Relaxed crystal structures

Hg5GaP2O (P4/nmm), relaxed in r2SCAN+rVV10:
{"group": "P4/nmm", "origin": 2, "cell": {"a": 3.856, "c": 25.072}, "sites": [["Hg", "2c", 0.25, 0.25, 0.1281], ["Hg", "2c", 0.25, 0.25, 0.3453], ["Hg", "2c", 0.25, 0.25, 0.7565], ["Hg", "4f", 0.75, 0.25, 0.4404], ["Ga", "2c", 0.25, 0.25, 0.9701], ["P", "2c", 0.25, 0.25, 0.246], ["P", "2c", 0.25, 0.25, 0.8781], ["O", "2a", 0.75, 0.25, 0]]}

Hg5GaP2O (Pca21), relaxed in r2SCAN+rVV10:
{"group": "Pca2_1", "cell": {"a": 5.795, "b": 24.635, "c": 5.423}, "sites": [["Ga", "4a", 0.0945, 0.0314, 0.28], ["O", "4a", 0.143, 0.0042, 0.6054], ["P", "4a", 0.0646, 0.1254, 0.2839], ["P", "4a", 0.4354, 0.1349, 0.3799], ["Hg", "4a", 0.4313, 0.2371, 0.3677], ["Hg", "4a", -0.075, 0.2717, 0.3682], ["Hg", "4a", 0.4192, 0.3531, 0.3521], ["Hg", "4a", -0.0836, 0.4009, 0.349], ["Hg", "4a", 0.4121, 0.4742, 0.3417]]}

Hg5GaP2O (P-1), relaxed in r2SCAN+rVV10:
{"group": "P-1", "cell": {"a": 7.435, "b": 6.425, "c": 35.525, "alpha": 102.05, "beta": 96.82, "gamma": 89.49}, "sites": [["P", "2i", 0.7288, 0.6984, 0.014], ["O", "2i", 0.7403, 0.5115, 0.0351], ["O", "2i", 0.6095, 0.8793, 0.0327], ["O", "2i", 0.3527, 0.3842, 0.0275], ["O", "2i", 0.0767, 0.2089, -0.0143], ["Ga", "2i", 0.8005, 0.4772, 0.0864], ["Ga", "2i", 0.5879, -0.0078, 0.0852], ["Ga", "2i", 0.0392, -0.0808, 0.0624], ["Ga", "2i", 0.3397, 0.4461, 0.0803], ["P", "2i", 0.8594, 0.8418, 0.1085], ["P", "2i", 0.3151, 0.819, 0.091], ["P", "2i", 0.5863, 0.3431, 0.1167], ["P", "2i", 0.0692, 0.2828, 0.088], ["P", "2i", 0.143, 0.2771, 0.15], ["P", "2i", 1.0059, 0.9937, 0.1639], ["P", "2i", 0.2986, 0.9727, 0.1521], ["Hg", "2i", 0.6207, 0.3979, 0.2122], ["Hg", "2i", 0.2431, 0.2334, 0.2416], ["Hg", "2i", 0.3684, 0.7485, 0.2276], ["Hg", "2i", 0.7278, -0.0102, 0.2303], ["Hg", "2i", 0.9816, 0.6143, 0.2244], ["Hg", "2i", 0.5851, 0.4051, 0.3045], ["Hg", "2i", 0.7788, 0.805, 0.307], ["Hg", "2i", -0.0162, 0.2019, 0.3047], ["Hg", "2i", 0.1724, 0.6204, 0.3094], ["Hg", "2i", 0.3914, 1.0076, 0.311], ["Hg", "2i", 0.0247, 0.8083, 0.3869], ["Hg", "2i", 0.2247, 0.2066, 0.3853], ["Hg", "2i", 0.4313, 0.5991, 0.3835], ["Hg", "2i", 0.6323, 0.005, 0.3875], ["Hg", "2i", 0.8288, 0.3998, 0.3832], ["Hg", "2i", 0.4715, 0.2044, 0.4626], ["Hg", "2i", 0.6792, 0.5968, 0.4607], ["Hg", "2i", 0.8737, 0.0052, 0.4638], ["Hg", "2i", 0.0735, 0.4019, 0.4616], ["Hg", "2i", 0.2816, 0.7946, 0.4606]]}

Hg5GaP2O (P-1), relaxed in r2SCAN+rVV10:
{"group": "P-1", "cell": {"a": 7.477, "b": 7.51, "c": 33.954, "alpha": 93.48, "beta": 92.06, "gamma": 119.49}, "sites": [["P", "2i", 0.6859, 0.3487, 0.0279], ["O", "2i", 0.6693, 0.3297, -0.0169], ["O", "2i", 0.8004, 0.2384, 0.0425], ["O", "2i", 0.8079, 0.579, 0.0428], ["O", "2i", 0.4668, 0.2486, 0.0426], ["Ga", "2i", 0.3651, 0.7031, 0.07], ["Ga", "2i", 0.8583, 0.2321, 0.0967], ["Ga", "2i", 0.8595, 0.6725, 0.097], ["Ga", "2i", 0.4179, 0.2371, 0.0967], ["P", "2i", 0.7264, 0.3976, 0.1365], ["P", "2i", 0.2232, 0.8801, 0.1036], ["P", "2i", 0.2225, 0.405, 0.1036], ["P", "2i", 0.6971, 0.8739, 0.1018], ["P", "2i", 0.3126, 0.8565, 0.1649], ["P", "2i", 0.3075, 0.5517, 0.1649], ["P", "2i", 0.61, 0.8473, 0.1635], ["Hg", "2i", 0.0998, 0.1171, 0.1964], ["Hg", "2i", 0.5257, -0.1927, 0.253], ["Hg", "2i", -0.1699, 0.262, 0.2366], ["Hg", "2i", 0.4843, 0.3678, 0.2537], ["Hg", "2i", 0.1984, 0.4906, 0.3011], ["Hg", "2i", 0.881, 0.6803, 0.2211], ["Hg", "2i", 0.2364, -0.0548, 0.2824], ["Hg", "2i", 0.9113, 0.034, 0.3103], ["Hg", "2i", 0.6026, 0.1505, 0.3426], ["Hg", "2i", 0.2833, 0.2595, 0.3726], ["Hg", "2i", 0.5694, 0.7142, 0.3603], ["Hg", "2i", -0.143, 0.5878, 0.3224], ["Hg", "2i", -0.0665, -0.0581, 0.4194], ["Hg", "2i", 0.2371, -0.1792, 0.3857], ["Hg", "2i", -0.0314, 0.376, 0.4019], ["Hg", "2i", 0.6535, 0.4875, 0.4329], ["Hg", "2i", 0.3352, 0.6026, 0.4613], ["Hg", "2i", 1.0215, 0.7171, 0.4924], ["Hg", "2i", 0.298, 0.1693, 0.4791], ["Hg", "2i", 0.6097, 0.0532, 0.4474]]}

Hg5GaP2O (I212121), relaxed in r2SCAN+rVV10:
{"group": "I2_12_12_1", "cell": {"a": 18.553, "b": 6.399, "c": 7.938}, "sites": [["O", "4a", 0.0058, 0, 0.25], ["Ga", "4c", 0, 0.25, 0.3519], ["P", "8d", 0.1057, 0.2485, 0.525], ["Hg", "4a", 0.3997, 0, 0.25], ["Hg", "4a", 0.6055, 0, 0.25], ["Hg", "4b", 0.25, 0.3672, 0], ["Hg", "8d", 0.2148, 0.2057, 0.3168]]}

Hg5ZnP2O (I212121), no spin, relaxed in r2SCAN+rVV10:
{"group": "I2_12_12_1", "cell": {"a": 17.584, "b": 6.454, "c": 8.143}, "sites": [["O", "4a", -0.0405, 0, 0.25], ["Zn", "4c", 0, 0.25, 0.3089], ["P", "8d", 0.1042, 0.2424, 0.5355], ["Hg", "4a", 0.3683, 0, 0.25], ["Hg", "4a", 0.6119, 0, 0.25], ["Hg", "4b", 0.25, 0.2614, 0], ["Hg", "8d", 0.1936, 0.2693, 0.3059]]}

Hg5GaP2O (P-1), relaxed in r2SCAN+rVV10:
{"group": "P-1", "cell": {"a": 7.529, "b": 7.565, "c": 33.007, "alpha": 89.04, "beta": 92.27, "gamma": 119.77}, "sites": [["P", "2i", 0.6797, 0.3377, 0.0286], ["O", "2i", 0.6737, 0.3388, -0.0172], ["O", "2i", 0.7828, 0.215, 0.0437], ["O", "2i", 0.8052, 0.5597, 0.0439], ["O", "2i", 0.4587, 0.2381, 0.0436], ["Ga", "2i", 0.3511, 0.6714, 0.0716], ["Ga", "2i", 0.8352, 0.1874, 0.0991], ["Ga", "2i", 0.8426, 0.6308, 0.0993], ["Ga", "2i", 0.3967, 0.1959, 0.099], ["P", "2i", 0.6975, 0.3375, 0.1395], ["P", "2i", 0.2048, 0.8354, 0.1057], ["P", "2i", 0.198, 0.3574, 0.1056], ["P", "2i", 0.6773, 0.8273, 0.1035], ["P", "2i", 0.2827, 0.7836, 0.1684], ["P", "2i", 0.2713, 0.478, 0.1683], ["P", "2i", 0.5757, 0.7703, 0.1667], ["Hg", "1a", 0, 0, 0], ["Hg", "1g", 0, 0.5, 0.5], ["Hg", "2i", 0.055, 0.0279, 0.2], ["Hg", "2i", 0.5099, 0.6954, 0.26], ["Hg", "2i", 0.7703, 0.1532, 0.2388], ["Hg", "2i", 0.4273, 0.2574, 0.2569], ["Hg", "2i", 0.1148, 0.371, 0.304], ["Hg", "2i", 0.8589, 0.5886, 0.2282], ["Hg", "2i", 0.2225, 0.8284, 0.2884], ["Hg", "2i", 0.9006, 0.9139, 0.3159], ["Hg", "2i", 0.5899, 0.0123, 0.3492], ["Hg", "2i", 0.2687, 0.1079, 0.3792], ["Hg", "2i", 0.4613, 0.564, 0.3664], ["Hg", "2i", 0.7562, 0.4532, 0.3284], ["Hg", "2i", 0.8153, 0.7617, 0.4256], ["Hg", "2i", 0.1197, 0.6541, 0.3901], ["Hg", "2i", 0.9521, 0.2089, 0.4094], ["Hg", "2i", 0.6359, 0.3045, 0.4405], ["Hg", "2i", 0.3188, 0.4041, 0.4693], ["Hg", "2i", 0.1667, 0.956, 0.4863], ["Hg", "2i", 0.4746, 0.8497, 0.4532]]}

Hg5GaP2O (P21/c), relaxed in r2SCAN+rVV10:
{"group": "P2_1/c", "cell": {"a": 49.542, "b": 5.768, "c": 5.395, "beta": 94.05}, "sites": [["P", "4e", 0.0229, 0.4695, 0.0184], ["P", "4e", 0.0275, 0.0884, -0.075], ["Ga", "4e", 0.0745, 0.0997, -0.0526], ["O", "4e", 0.0887, 0.141, 0.2805], ["O", "4e", 0.0919, 0.6414, 0.2871], ["Ga", "4e", 0.106, 0.5966, -0.0294], ["P", "4e", 0.1528, 0.5639, 0.0074], ["P", "4e", 0.1579, 0.9365, 0.1049], ["Hg", "4e", 0.2088, 0.9227, 0.1299], ["Hg", "4e", 0.2257, 0.4165, 0.141], ["Hg", "4e", 0.2664, 0.9091, 0.1537], ["Hg", "4e", 0.2906, 0.4074, 0.1645], ["Hg", "4e", 0.3267, 0.904, 0.1825], ["Hg", "4e", 0.3546, 0.4029, 0.2132], ["Hg", "4e", 0.3889, 0.9024, 0.2683], ["Hg", "4e", 0.4189, 0.4016, 0.2964], ["Hg", "4e", 0.4525, 0.8979, 0.2967], ["Hg", "4e", 0.4833, 0.3951, 0.2725]]}

Ga2O3 (C2/m), no spin, relaxed in r2SCAN+rVV10:
{"group": "C2/m", "cell": {"a": 12.205, "b": 3.033, "c": 5.796, "beta": 103.81}, "sites": [["Ga", "4i", 0.0909, 0, 0.7951], ["Ga", "4i", 0.3411, 0, 0.6857], ["O", "4i", 0.1655, 0, 0.1092], ["O", "4i", 0.4963, 0, 0.2554], ["O", "4i", 0.827, 0, 0.4375]]}

Hg5GaP2O (P-1), relaxed in r2SCAN+rVV10:
{"group": "P-1", "cell": {"a": 7.448, "b": 6.444, "c": 34.846, "alpha": 91.76, "beta": 93.64, "gamma": 90.18}, "sites": [["P", "2i", 0.2533, 0.127, 0.0181], ["O", "2i", 0.2383, 0.0667, -0.0244], ["O", "2i", 0.2567, 0.9246, 0.0405], ["O", "2i", 0.4278, 0.2548, 0.0277], ["O", "2i", 0.0904, 0.2625, 0.0281], ["Ga", "2i", 0.773, 0.8711, 0.0753], ["Ga", "2i", 0.2773, 0.8996, 0.0949], ["Ga", "2i", 0.4899, 0.3358, 0.0787], ["Ga", "2i", 0.0578, 0.3378, 0.0792], ["P", "2i", 0.2874, 0.2262, 0.1229], ["P", "2i", 0.7787, 0.2217, 0.0963], ["P", "2i", 0.0207, 0.687, 0.0981], ["P", "2i", 0.5354, 0.687, 0.097], ["P", "2i", 0.7935, 0.3312, 0.1568], ["P", "2i", 0.9459, 0.6382, 0.1576], ["P", "2i", 0.6403, 0.6375, 0.1567], ["Hg", "2i", 0.2824, 0.7481, 0.2274], ["Hg", "2i", 0.8351, 0.5372, 0.244], ["Hg", "2i", 1.0391, 0.1128, 0.2271], ["Hg", "2i", 0.3983, 0.3197, 0.2205], ["Hg", "2i", 0.6532, 0.9763, 0.2301], ["Hg", "2i", 0.1525, 0.6306, 0.308], ["Hg", "2i", 0.3511, 0.0325, 0.3077], ["Hg", "2i", 0.5455, 0.4323, 0.3067], ["Hg", "2i", 0.743, 0.8383, 0.3128], ["Hg", "2i", 0.9565, 0.2257, 0.3112], ["Hg", "2i", 0.5698, 0.9422, 0.3887], ["Hg", "2i", 0.7652, 0.3438, 0.385], ["Hg", "2i", 0.974, 0.7379, 0.3866], ["Hg", "2i", 0.1773, 0.1362, 0.3868], ["Hg", "2i", 0.3679, 0.5425, 0.3858], ["Hg", "2i", 0.9859, 0.2483, 0.4604], ["Hg", "2i", 0.1915, 0.645, 0.4632], ["Hg", "2i", 0.3883, 0.048, 0.4634], ["Hg", "2i", 0.5871, 0.4489, 0.4614], ["Hg", "2i", 0.7968, 0.8426, 0.4629]]}

Hg5GaP2O (Pna21), relaxed in r2SCAN+rVV10:
{"group": "Pna2_1", "cell": {"a": 5.83, "b": 44.424, "c": 6.175}, "sites": [["Hg", "4a", 0.2086, 0.1309, 0], ["Hg", "4a", 0.2246, 0.3918, 0.1542], ["Hg", "4a", -0.1275, 0.8895, 1.0238], ["Hg", "4a", -0.1252, 0.6333, 0.1525], ["Hg", "4a", 0.0199, 0.24, 0.0653], ["Hg", "4a", 0.0628, 0.2594, 0.5324], ["Hg", "4a", 0.0795, 0.8085, 0.2064], ["Hg", "4a", 0.0839, 0.6954, 0.3943], ["Hg", "4a", 0.1871, 0.8224, 0.7111], ["Hg", "4a", 0.1867, 0.6801, 0.883], ["Ga", "4a", 0.0781, 0.9785, 0.3244], ["Ga", "4a", 0.1253, 0.4621, 0.3629], ["P", "4a", 0.0059, 0.0272, 0.1964], ["P", "4a", 0.0925, 0.5362, 0.3553], ["P", "4a", 0.1862, 0.4401, 0.7048], ["P", "4a", 0.1936, 0.5586, 0.663], ["O", "4a", 0.0247, 0.5032, 0.4098], ["O", "4a", 0.2011, 0.0373, 0.7005]]}
